Relaxed structures from a DFT study of Co on Si's site at the Frank partial of interstitial type in Si (Fd-3m)

They can include metastable forms and reference structures, such as a clean host or a free molecule. Learned potentials proposed many of the starting structures, and made any amorphous part.

The defect in the perfect supercell (CoSi575, net moment 1 μB), relaxed in r2SCAN:
576
Lattice="20.0042 -18.8602 0 20.0042 18.8602 0 0 0 15.3993" pbc="T T T"
Si 20.007 -16.5 0.001
Si 22.229 -15.715 0
Si 15.557 -13.365 0
Si 22.226 -13.358 0
Si 17.779 -12.576 0
Si 24.448 -12.573 0
Si 11.113 -10.221 0
Si 17.779 -10.218 0
Si 24.446 -10.216 0.001
Si 13.335 -9.433 0
Si 20.001 -9.43 0
Si 26.668 -9.43 0.001
Si 13.335 -7.074 0
Si 20.001 -7.072 0.001
Si 26.662 -7.075 0.002
Si 8.892 -6.288 0
Si 15.557 -6.286 0
Si 22.224 -6.286 0.001
Si 28.888 -6.291 0
Si 8.893 -3.93 0
Si 15.558 -3.928 0
Si 22.225 -3.928 0
Si 35.589 -3.918 0.005
Si 4.452 -3.143 0.001
Si 11.115 -3.142 0
Si 17.78 -3.14 0
Si 24.449 -3.145 0
Si 4.449 -0.785 0.001
Si 11.114 -0.784 0
Si 17.78 -0.781 0
Si 24.449 -0.788 0
Si 37.795 -0.781 0.001
Si 0.007 0.004 0.001
Si 6.671 0.002 0
Si 13.336 0.004 0
Si 20.003 0.003 0
Si 26.674 -0.006 -0.001
Si 33.338 -0.019 -0.001
Si 6.67 2.359 0
Si 13.335 2.362 0
Si 20.002 2.361 0
Si 26.672 2.352 0
Si 8.892 3.148 0
Si 22.226 3.144 0
Si 28.897 3.131 -0.001
Si 35.561 3.136 0
Si 15.556 3.152 0.001
Si 8.89 5.505 -0.001
Si 15.554 5.511 -0.001
Si 22.226 5.501 0
Si 28.896 5.491 0
Si 17.778 6.293 -0.001
Si 24.45 6.285 0
Si 31.117 6.281 0
Si 24.45 8.642 0.001
Si 20.004 9.432 0
Si 26.673 9.426 0
Si 20.013 11.789 0.003
Si 26.674 11.785 0.001
Si 22.234 12.574 0.002
Si 22.234 14.932 0.002
Si 17.806 15.725 0.001
Si 32.231 -6.283 1.848
Si 18.893 -15.718 1.925
Si 18.891 -13.36 1.925
Si 25.561 -13.358 1.925
Si 14.446 -12.578 1.925
Si 21.114 -12.573 1.925
Si 14.446 -10.22 1.925
Si 21.113 -10.216 1.925
Si 27.783 -10.214 1.924
Si 16.668 -9.431 1.925
Si 23.335 -9.43 1.926
Si 30.004 -9.425 1.921
Si 10.003 -7.075 1.925
Si 16.668 -7.073 1.925
Si 23.332 -7.073 1.927
Si 30.008 -7.069 1.917
Si 12.224 -6.287 1.925
Si 18.89 -6.284 1.926
Si 25.554 -6.288 1.928
Si 5.561 -3.931 1.926
Si 12.226 -3.929 1.925
Si 18.891 -3.926 1.926
Si 25.562 -3.932 1.924
Si 32.224 -3.936 1.922
Si 27.787 -3.15 1.921
Si 34.448 -3.15 1.921
Si 7.783 -3.143 1.926
Si 14.447 -3.141 1.925
Si 21.114 -3.142 1.925
Si 1.116 -0.785 1.926
Si 7.782 -0.785 1.925
Si 14.447 -0.782 1.925
Si 21.114 -0.784 1.926
Si 27.787 -0.795 1.923
Si 34.455 -0.793 1.924
Si 3.338 0.001 1.926
Si 10.004 0.003 1.925
Si 16.669 0.007 1.926
Si 23.338 0 1.925
Si 30.018 -0.034 1.909
Si 36.676 -0.002 1.925
Si 30.012 2.332 1.916
Si 3.336 2.359 1.925
Si 10.003 2.362 1.925
Si 16.667 2.366 1.925
Si 23.337 2.357 1.925
Si 36.675 2.355 1.925
Si 5.558 3.145 1.925
Si 18.891 3.149 1.925
Si 25.561 3.14 1.925
Si 32.23 3.132 1.923
Si 12.225 3.151 1.924
Si 12.222 5.51 1.921
Si 18.89 5.507 1.924
Si 25.561 5.497 1.925
Si 32.229 5.492 1.923
Si 7.779 6.289 1.924
Si 14.435 6.321 1.91
Si 21.114 6.288 1.925
Si 27.785 6.28 1.925
Si 21.114 8.646 1.925
Si 27.784 8.638 1.925
Si 14.423 8.691 1.895
Si 16.658 9.437 1.916
Si 23.338 9.429 1.926
Si 30.006 9.426 1.925
Si 16.666 11.791 1.926
Si 23.341 11.787 1.928
Si 18.891 12.578 1.92
Si 25.564 12.571 1.927
Si 18.902 14.934 1.928
Si 21.124 15.718 1.927
Si 22.227 -15.716 3.85
Si 15.558 -13.362 3.85
Si 22.226 -13.359 3.85
Si 24.449 -12.572 3.85
Si 11.113 -10.222 3.849
Si 24.448 -10.215 3.85
Si 13.335 -9.433 3.85
Si 26.671 -9.429 3.85
Si 13.335 -7.074 3.85
Si 26.673 -7.072 3.849
Si 15.557 -6.286 3.85
Si 28.898 -6.288 3.846
Si 22.226 -3.928 3.85
Si 28.896 -3.932 3.849
Si 35.563 -3.927 3.847
Si 11.115 -3.142 3.85
Si 24.45 -3.145 3.849
Si 31.119 -3.15 3.849
Si 11.115 -0.783 3.85
Si 24.451 -0.788 3.849
Si 31.12 -0.795 3.849
Si 0.002 0 3.85
Si 13.336 0.006 3.85
Si 26.675 -0.005 3.848
Si 33.342 -0.006 3.849
Si 6.669 2.359 3.85
Si 13.335 2.365 3.849
Si 26.674 2.352 3.849
Si 33.341 2.351 3.849
Si 8.891 3.146 3.85
Si 28.9 3.127 3.844
Si 35.563 3.141 3.85
Si 15.553 3.162 3.845
Si 8.89 5.504 3.85
Si 15.547 5.526 3.841
Si 28.898 5.488 3.847
Si 11.111 6.293 3.849
Si 17.775 6.296 3.847
Si 31.118 6.279 3.849
Si 11.109 8.65 3.847
Si 17.772 8.654 3.846
Si 13.329 9.442 3.843
Si 19.998 9.433 3.848
Si 13.324 11.794 3.816
Si 19.998 11.789 3.85
Si 15.547 12.577 3.845
Si 22.224 12.574 3.85
Si 17.783 15.717 3.85
Si 20.005 -16.503 3.85
Si 17.78 -12.574 3.85
Si 17.78 -10.216 3.85
Si 20.002 -9.429 3.85
Si 20.001 -7.071 3.851
Si 8.892 -6.289 3.851
Si 22.223 -6.286 3.852
Si 8.894 -3.93 3.85
Si 15.558 -3.927 3.85
Si 4.45 -3.144 3.851
Si 17.78 -3.138 3.851
Si 4.448 -0.786 3.85
Si 17.779 -0.779 3.852
Si 37.788 -0.786 3.85
Si 6.67 0.001 3.85
Si 20.003 0.004 3.851
Si 20.002 2.362 3.851
Si 22.226 3.144 3.851
Si 22.225 5.502 3.851
Si 24.449 6.284 3.851
Si 24.449 8.642 3.851
Si 26.673 9.424 3.851
Si 26.674 11.783 3.852
Si 22.232 14.931 3.852
Si 18.893 -15.717 5.775
Si 18.892 -13.36 5.775
Si 25.56 -13.358 5.775
Si 14.446 -12.576 5.775
Si 21.114 -12.573 5.775
Si 14.446 -10.218 5.775
Si 21.114 -10.215 5.775
Si 27.782 -10.214 5.775
Si 16.668 -9.43 5.775
Si 23.337 -9.429 5.775
Si 30.005 -9.427 5.775
Si 10.004 -7.076 5.775
Si 16.667 -7.072 5.775
Si 23.338 -7.072 5.775
Si 30.005 -7.07 5.775
Si 12.225 -6.287 5.775
Si 18.889 -6.284 5.775
Si 25.562 -6.287 5.775
Si 32.229 -6.286 5.775
Si 5.561 -3.931 5.775
Si 12.226 -3.929 5.775
Si 18.892 -3.926 5.775
Si 25.561 -3.93 5.775
Si 32.229 -3.932 5.775
Si 7.783 -3.144 5.775
Si 14.448 -3.14 5.775
Si 21.115 -3.141 5.775
Si 27.785 -3.147 5.775
Si 34.452 -3.145 5.775
Si 1.113 -0.786 5.775
Si 7.782 -0.785 5.775
Si 14.447 -0.781 5.775
Si 21.115 -0.783 5.775
Si 27.785 -0.79 5.775
Si 34.453 -0.789 5.775
Si 3.336 0 5.775
Si 10.004 0.003 5.775
Si 16.666 0.014 5.775
Si 23.34 -0.001 5.775
Si 30.008 -0.007 5.775
Si 36.675 -0.001 5.775
Si 30.008 2.349 5.775
Si 3.335 2.358 5.775
Si 10.002 2.36 5.775
Si 16.663 2.376 5.775
Si 23.339 2.357 5.775
Si 36.675 2.356 5.775
Si 5.557 3.145 5.775
Si 12.224 3.15 5.775
Si 25.563 3.139 5.775
Si 32.23 3.137 5.775
Si 18.889 3.151 5.775
Si 12.221 5.508 5.775
Si 18.886 5.51 5.775
Si 25.562 5.496 5.775
Si 32.229 5.495 5.775
Si 7.779 6.289 5.775
Si 14.441 6.301 5.775
Si 21.111 6.289 5.775
Si 27.788 6.274 5.775
Si 21.109 8.647 5.775
Si 27.786 8.634 5.775
Si 14.439 8.658 5.775
Si 16.663 9.435 5.775
Si 23.335 9.429 5.775
Si 30.007 9.425 5.775
Si 16.66 11.79 5.775
Si 23.336 11.787 5.775
Si 18.886 12.576 5.775
Si 25.561 12.571 5.775
Si 18.893 14.932 5.775
Si 21.117 15.717 5.775
Si 20.005 -16.503 7.7
Si 22.227 -15.716 7.7
Si 15.558 -13.362 7.7
Si 22.226 -13.359 7.7
Si 17.78 -12.574 7.7
Si 24.449 -12.572 7.7
Si 11.113 -10.222 7.7
Si 17.78 -10.216 7.7
Si 24.448 -10.215 7.7
Si 13.335 -9.433 7.7
Si 20.002 -9.429 7.699
Si 26.671 -9.429 7.7
Si 13.335 -7.074 7.7
Si 20.001 -7.071 7.699
Si 26.673 -7.072 7.701
Si 8.892 -6.289 7.699
Si 15.557 -6.286 7.7
Si 22.223 -6.286 7.698
Si 28.898 -6.288 7.703
Si 8.894 -3.93 7.7
Si 15.558 -3.927 7.7
Si 22.226 -3.928 7.7
Si 28.896 -3.932 7.701
Si 35.563 -3.927 7.702
Si 4.45 -3.144 7.699
Si 11.115 -3.142 7.7
Si 17.78 -3.138 7.699
Si 24.45 -3.145 7.7
Si 31.119 -3.15 7.701
Si 4.448 -0.786 7.699
Si 11.115 -0.783 7.7
Si 17.779 -0.779 7.698
Si 24.451 -0.788 7.7
Si 31.12 -0.795 7.701
Si 37.788 -0.786 7.7
Si 0.002 0 7.7
Si 6.67 0.001 7.7
Si 13.336 0.006 7.7
Si 20.003 0.004 7.699
Si 26.675 -0.005 7.702
Si 33.342 -0.006 7.701
Si 6.669 2.359 7.7
Si 13.335 2.365 7.701
Si 20.002 2.362 7.699
Si 26.674 2.352 7.701
Si 33.341 2.351 7.7
Si 8.891 3.146 7.7
Si 22.226 3.144 7.699
Si 28.9 3.127 7.706
Si 35.563 3.141 7.7
Si 15.553 3.162 7.705
Si 8.89 5.504 7.7
Si 15.547 5.525 7.709
Si 22.225 5.502 7.699
Si 28.898 5.487 7.703
Si 11.111 6.293 7.701
Si 17.775 6.296 7.702
Si 24.449 6.284 7.699
Si 31.118 6.279 7.701
Si 11.109 8.65 7.703
Si 24.449 8.642 7.699
Si 17.772 8.654 7.704
Si 13.329 9.442 7.707
Si 19.998 9.433 7.702
Si 26.673 9.424 7.699
Si 13.324 11.794 7.734
Si 19.998 11.79 7.7
Si 26.675 11.783 7.698
Si 15.547 12.577 7.705
Si 22.224 12.574 7.7
Si 22.232 14.931 7.698
Si 17.783 15.717 7.7
Si 18.893 -15.718 9.625
Si 18.892 -13.36 9.624
Si 25.561 -13.358 9.625
Si 14.446 -12.578 9.625
Si 21.114 -12.573 9.624
Si 14.446 -10.219 9.625
Si 21.113 -10.216 9.624
Si 27.783 -10.214 9.625
Si 16.668 -9.431 9.625
Si 23.335 -9.43 9.624
Si 30.004 -9.425 9.629
Si 10.003 -7.075 9.624
Si 16.668 -7.073 9.625
Si 23.332 -7.073 9.623
Si 30.008 -7.069 9.632
Si 12.224 -6.287 9.625
Si 18.89 -6.284 9.624
Si 25.554 -6.288 9.622
Si 5.561 -3.931 9.623
Si 12.226 -3.929 9.625
Si 18.891 -3.926 9.624
Si 25.562 -3.932 9.626
Si 32.224 -3.936 9.628
Si 27.787 -3.15 9.628
Si 34.448 -3.15 9.629
Si 7.783 -3.143 9.624
Si 14.447 -3.141 9.625
Si 21.114 -3.142 9.624
Si 1.116 -0.785 9.624
Si 7.782 -0.785 9.624
Si 14.447 -0.782 9.624
Si 21.114 -0.784 9.624
Si 27.787 -0.795 9.627
Si 34.455 -0.793 9.625
Si 3.338 0.001 9.624
Si 10.004 0.003 9.625
Si 16.669 0.007 9.624
Si 23.338 0 9.624
Si 30.018 -0.034 9.641
Si 36.676 -0.002 9.625
Si 30.012 2.332 9.633
Si 3.336 2.359 9.624
Si 10.003 2.362 9.625
Si 16.667 2.366 9.624
Si 23.337 2.357 9.624
Si 36.675 2.355 9.624
Si 5.558 3.145 9.625
Si 18.891 3.149 9.625
Si 25.561 3.14 9.625
Si 32.23 3.132 9.627
Si 12.225 3.151 9.626
Si 12.222 5.51 9.628
Si 18.89 5.507 9.625
Si 25.561 5.497 9.624
Si 32.229 5.492 9.626
Si 7.779 6.289 9.625
Si 14.435 6.321 9.64
Si 21.114 6.288 9.624
Si 27.785 6.28 9.625
Si 21.114 8.646 9.624
Si 27.784 8.638 9.624
Si 16.658 9.437 9.634
Si 23.338 9.429 9.624
Si 30.006 9.426 9.624
Si 16.666 11.791 9.624
Si 23.342 11.787 9.622
Si 18.891 12.578 9.63
Si 25.565 12.571 9.623
Si 18.902 14.934 9.621
Si 21.124 15.718 9.623
Si 32.231 -6.283 9.701
Si 14.423 8.691 9.655
Si 20.007 -16.5 11.549
Si 22.229 -15.715 11.549
Si 15.557 -13.365 11.55
Si 22.226 -13.358 11.549
Si 17.779 -12.576 11.55
Si 24.448 -12.573 11.549
Si 11.113 -10.221 11.55
Si 17.779 -10.218 11.55
Si 24.446 -10.216 11.549
Si 13.335 -9.433 11.55
Si 20.001 -9.43 11.549
Si 26.669 -9.43 11.549
Si 13.335 -7.074 11.549
Si 20.001 -7.072 11.549
Si 26.662 -7.075 11.548
Si 8.892 -6.288 11.549
Si 15.557 -6.286 11.549
Si 22.224 -6.286 11.549
Si 28.888 -6.291 11.55
Si 8.893 -3.93 11.549
Si 15.558 -3.928 11.549
Si 22.225 -3.928 11.549
Si 35.589 -3.918 11.545
Si 4.452 -3.143 11.549
Si 11.115 -3.142 11.549
Si 17.78 -3.14 11.549
Si 24.449 -3.145 11.549
Si 4.449 -0.785 11.549
Si 11.114 -0.784 11.549
Si 17.78 -0.781 11.549
Si 24.449 -0.788 11.549
Si 37.794 -0.781 11.548
Si 0.007 0.004 11.549
Si 6.671 0.002 11.549
Si 13.336 0.004 11.55
Si 20.003 0.003 11.549
Si 6.67 2.359 11.549
Si 13.335 2.362 11.55
Si 20.002 2.361 11.549
Si 26.672 2.352 11.55
Si 8.892 3.148 11.55
Si 22.226 3.144 11.549
Si 15.556 3.152 11.549
Si 22.226 5.501 11.549
Si 28.896 5.491 11.55
Si 24.45 6.285 11.549
Si 31.117 6.281 11.55
Si 24.45 8.642 11.549
Si 20.004 9.432 11.55
Si 26.673 9.426 11.549
Si 20.013 11.789 11.547
Si 26.674 11.785 11.549
Si 22.234 12.574 11.547
Si 22.234 14.932 11.548
Si 17.806 15.725 11.549
Si 28.9 -3.939 11.553
Si 31.147 -3.222 11.59
Si 31.13 -0.842 11.572
Si 26.674 -0.006 11.55
Si 33.338 -0.019 11.551
Si 33.34 2.344 11.552
Si 28.897 3.131 11.551
Si 35.561 3.136 11.55
Si 8.89 5.506 11.551
Si 15.554 5.511 11.55
Si 11.112 6.297 11.552
Si 17.778 6.293 11.55
Si 11.112 8.655 11.556
Si 17.779 8.651 11.553
Si 13.312 9.505 11.596
Si 15.566 12.587 11.565
Si 13.302 11.885 11.717
Si 18.892 -15.72 13.475
Si 18.891 -13.361 13.475
Si 25.557 -13.361 13.474
Si 14.446 -12.578 13.475
Si 21.113 -12.574 13.475
Si 14.446 -10.22 13.474
Si 21.113 -10.216 13.474
Si 27.773 -10.219 13.474
Si 10.002 -9.434 13.474
Si 16.668 -9.431 13.475
Si 23.336 -9.43 13.475
Si 29.997 -9.429 13.475
Si 10.002 -7.075 13.474
Si 16.668 -7.073 13.475
Si 23.334 -7.072 13.475
Si 29.946 -7.092 13.475
Si 12.224 -6.287 13.475
Si 18.89 -6.285 13.475
Si 25.557 -6.288 13.475
Co 33.851 -5.716 13.474
Si 32.295 -4.123 13.474
Si 5.561 -3.93 13.475
Si 12.225 -3.929 13.474
Si 18.891 -3.927 13.474
Si 25.56 -3.931 13.474
Si 27.786 -3.152 13.475
Si 34.468 -3.161 13.475
Si 7.783 -3.143 13.475
Si 14.447 -3.141 13.474
Si 21.114 -3.142 13.474
Si 1.117 -0.783 13.474
Si 7.782 -0.785 13.474
Si 14.447 -0.783 13.474
Si 21.114 -0.784 13.474
Si 27.784 -0.795 13.474
Si 34.453 -0.793 13.474
Si 3.339 0.001 13.475
Si 10.004 0.003 13.475
Si 16.669 0.006 13.475
Si 23.338 -0.001 13.474
Si 30.011 -0.021 13.474
Si 36.678 -0.008 13.475
Si 30.009 2.341 13.474
Si 3.335 2.358 13.475
Si 10.002 2.361 13.475
Si 16.667 2.365 13.475
Si 23.337 2.357 13.474
Si 36.673 2.352 13.475
Si 5.557 3.143 13.475
Si 12.224 3.149 13.475
Si 18.891 3.148 13.475
Si 25.561 3.14 13.475
Si 32.228 3.134 13.475
Si 12.223 5.507 13.474
Si 18.891 5.505 13.474
Si 25.561 5.497 13.475
Si 32.228 5.493 13.475
Si 7.774 6.285 13.474
Si 14.444 6.296 13.474
Si 21.115 6.288 13.475
Si 27.785 6.28 13.475
Si 21.116 8.645 13.474
Si 27.784 8.639 13.474
Si 14.438 8.653 13.474
Si 16.661 9.437 13.475
Si 23.339 9.429 13.474
Si 16.698 11.794 13.475
Si 23.341 11.787 13.474
Si 18.917 12.582 13.474
Si 25.564 12.572 13.475
Si 18.91 14.937 13.475
Si 21.129 15.72 13.475
Si 13.302 11.885 15.232
Si 28.9 -3.939 15.396
Si 31.147 -3.221 15.359
Si 31.129 -0.842 15.377
Si 33.34 2.344 15.396
Si 11.112 6.297 15.397
Si 11.112 8.655 15.393
Si 17.779 8.651 15.396
Si 13.312 9.505 15.353
Si 15.566 12.587 15.384
